Relaxed structures: MgScCo4B4

In MgScCo4B4, one Mg atom in 4 was replaced by Zn or Ag. All runs used one cell of 40 atoms, in which the atoms and the lattice relaxed.

MgScCo4B4 (P4/mmm), relaxed in r2SCAN:
{"group": "P4/mmm", "cell": {"a": 3.456, "c": 8.258}, "sites": [["B", "2g", 0, 0, 0.3806], ["B", "2h", 0.5, 0.5, 0.1245], ["Co", "4i", 0, 0.5, 0.2539], ["Mg", "1d", 0.5, 0.5, 0.5], ["Sc", "1a", 0, 0, 0]]}

MgScCo4B4 (P4/mmm), relaxed in PBEsol:
{"group": "P4/mmm", "cell": {"a": 3.445, "c": 8.211}, "sites": [["B", "2g", 0, 0, 0.3819], ["B", "2h", 0.5, 0.5, 0.1217], ["Co", "4i", 0, 0.5, 0.2533], ["Mg", "1d", 0.5, 0.5, 0.5], ["Sc", "1a", 0, 0, 0]]}

MgScCo4B4 (P4/mmm), relaxed in r2SCAN+rVV10:
{"group": "P4/mmm", "cell": {"a": 3.45, "c": 8.237}, "sites": [["B", "2g", 0, 0, 0.3811], ["B", "2h", 0.5, 0.5, 0.1237], ["Co", "4i", 0, 0.5, 0.2539], ["Mg", "1d", 0.5, 0.5, 0.5], ["Sc", "1a", 0, 0, 0]]}

MgScCo4B4 (P4/mmm), relaxed in HSE06:
{"group": "P4/mmm", "cell": {"a": 3.492, "c": 8.017}, "sites": [["B", "2g", 0, 0, 0.3741], ["B", "2h", 0.5, 0.5, 0.1314], ["Co", "4i", 0, 0.5, 0.255], ["Mg", "1d", 0.5, 0.5, 0.5], ["Sc", "1a", 0, 0, 0]]}

MgScCo4B4 (P4/mmm), relaxed in HISS:
{"group": "P4/mmm", "cell": {"a": 3.506, "c": 7.88}, "sites": [["B", "2g", 0, 0, 0.3699], ["B", "2h", 0.5, 0.5, 0.1358], ["Co", "4i", 0, 0.5, 0.2556], ["Mg", "1d", 0.5, 0.5, 0.5], ["Sc", "1a", 0, 0, 0]]}

Zn substituting for Mg in MgScCo4B4 (P4/mmm), 1 in 4, relaxed in r2SCAN:
{"group": "I4/mmm", "cell": {"a": 6.911, "c": 16.404}, "sites": [["B", "4e", 0, 0, 0.1892], ["B", "4e", 0, 0, 0.3116], ["B", "8g", 0, 0.5, 0.1868], ["B", "16m", 0.2481, 0.2481, 0.0586], ["Co", "16n", 0, 0.2479, 0.3789], ["Co", "16n", 0, 0.2492, 0.1233], ["Mg", "2a", 0, 0, 0], ["Mg", "4c", 0, 0.5, 0], ["Sc", "8f", 0.25, 0.25, 0.25], ["Zn", "2b", 0, 0, 0.5]]}

Zn substituting for Mg in MgScCo4B4 (P4/mmm), 1 in 4, relaxed in PBEsol:
{"group": "I4/mmm", "cell": {"a": 6.886, "c": 16.326}, "sites": [["B", "4e", 0, 0, 0.1903], ["B", "4e", 0, 0, 0.3105], ["B", "8g", 0, 0.5, 0.1883], ["B", "16m", 0.2484, 0.2484, 0.0583], ["Co", "16n", 0, 0.248, 0.3785], ["Co", "16n", 0, 0.2494, 0.1236], ["Mg", "2a", 0, 0, 0], ["Mg", "4c", 0, 0.5, 0], ["Sc", "8f", 0.25, 0.25, 0.25], ["Zn", "2b", 0, 0, 0.5]]}

Zn substituting for Mg in MgScCo4B4 (P4/mmm), 1 in 4, relaxed in r2SCAN+rVV10:
{"group": "I4/mmm", "cell": {"a": 6.897, "c": 16.364}, "sites": [["B", "4e", 0, 0, 0.1895], ["B", "4e", 0, 0, 0.3113], ["B", "8g", 0, 0.5, 0.1873], ["B", "16m", 0.2482, 0.2482, 0.0584], ["Co", "16n", 0, 0.248, 0.3789], ["Co", "16n", 0, 0.2494, 0.1233], ["Mg", "2a", 0, 0, 0], ["Mg", "4c", 0, 0.5, 0], ["Sc", "8f", 0.25, 0.25, 0.25], ["Zn", "2b", 0, 0, 0.5]]}

Zn substituting for Mg in MgScCo4B4 (P4/mmm), 1 in 4, relaxed in HSE06:
{"group": "I4/mmm", "cell": {"a": 6.976, "c": 15.945}, "sites": [["B", "4e", 0, 0, 0.1859], ["B", "4e", 0, 0, 0.3141], ["B", "8g", 0, 0.5, 0.1842], ["B", "16m", 0.2487, 0.2487, 0.0619], ["Co", "16n", 0, 0.248, 0.3791], ["Co", "16n", 0, 0.2492, 0.1226], ["Mg", "2a", 0, 0, 0], ["Mg", "4c", 0, 0.5, 0], ["Sc", "8f", 0.25, 0.25, 0.25], ["Zn", "2b", 0, 0, 0.5]]}

Ag substituting for Mg in MgScCo4B4 (P4/mmm), 1 in 4, relaxed in r2SCAN:
{"group": "I4/mmm", "cell": {"a": 6.919, "c": 16.48}, "sites": [["Ag", "2b", 0, 0, 0.5], ["B", "4e", 0, 0, 0.1885], ["B", "4e", 0, 0, 0.311], ["B", "8g", 0, 0.5, 0.188], ["B", "16m", 0.2485, 0.2485, 0.0601], ["Co", "16n", 0, 0.2493, 0.1232], ["Co", "16n", 0, 0.2493, 0.3771], ["Mg", "2a", 0, 0, 0], ["Mg", "4c", 0, 0.5, 0], ["Sc", "8f", 0.25, 0.25, 0.25]]}

Ag substituting for Mg in MgScCo4B4 (P4/mmm), 1 in 4, relaxed in PBEsol:
{"group": "I4/mmm", "cell": {"a": 6.89, "c": 16.402}, "sites": [["Ag", "2b", 0, 0, 0.5], ["B", "4e", 0, 0, 0.1895], ["B", "4e", 0, 0, 0.3098], ["B", "8g", 0, 0.5, 0.1893], ["B", "16m", 0.2491, 0.2491, 0.0594], ["Co", "16n", 0, 0.2493, 0.3767], ["Co", "16n", 0, 0.2495, 0.1234], ["Mg", "2a", 0, 0, 0], ["Mg", "4c", 0, 0.5, 0], ["Sc", "8f", 0.25, 0.25, 0.25]]}

Ag substituting for Mg in MgScCo4B4 (P4/mmm), 1 in 4, relaxed in r2SCAN+rVV10:
{"group": "I4/mmm", "cell": {"a": 6.905, "c": 16.44}, "sites": [["Ag", "2b", 0, 0, 0.5], ["B", "4e", 0, 0, 0.1888], ["B", "4e", 0, 0, 0.3108], ["B", "8g", 0, 0.5, 0.1884], ["B", "16m", 0.2485, 0.2485, 0.0598], ["Co", "16n", 0, 0.2493, 0.3771], ["Co", "16n", 0, 0.2494, 0.1232], ["Mg", "2a", 0, 0, 0], ["Mg", "4c", 0, 0.5, 0], ["Sc", "8f", 0.25, 0.25, 0.25]]}

Ag substituting for Mg in MgScCo4B4 (P4/mmm), 1 in 4, relaxed in HSE06:
{"group": "I4/mmm", "cell": {"a": 6.973, "c": 16.09}, "sites": [["Ag", "2b", 0, 0, 0.5], ["B", "4e", 0, 0, 0.1849], ["B", "4e", 0, 0, 0.3123], ["B", "8g", 0, 0.5, 0.1861], ["B", "16m", 0.25, 0.25, 0.0642], ["Co", "16n", 0, 0.249, 0.3766], ["Co", "16n", 0, 0.2495, 0.1224], ["Mg", "2a", 0, 0, 0], ["Mg", "4c", 0, 0.5, 0], ["Sc", "8f", 0.25, 0.25, 0.25]]}

Ag substituting for Mg in MgScCo4B4 (P4/mmm), 1 in 4, relaxed in HISS:
{"group": "I4/mmm", "cell": {"a": 6.997, "c": 15.871}, "sites": [["Ag", "2b", 0, 0, 0.5], ["B", "4e", 0, 0, 0.1825], ["B", "4e", 0, 0, 0.314], ["B", "8g", 0, 0.5, 0.1844], ["B", "16m", 0.2497, 0.2497, 0.4327], ["Co", "16n", 0, 0.2491, 0.3763], ["Co", "16n", 0, 0.2495, 0.1221], ["Mg", "2a", 0, 0, 0], ["Mg", "4c", 0, 0.5, 0], ["Sc", "8f", 0.25, 0.25, 0.25]]}
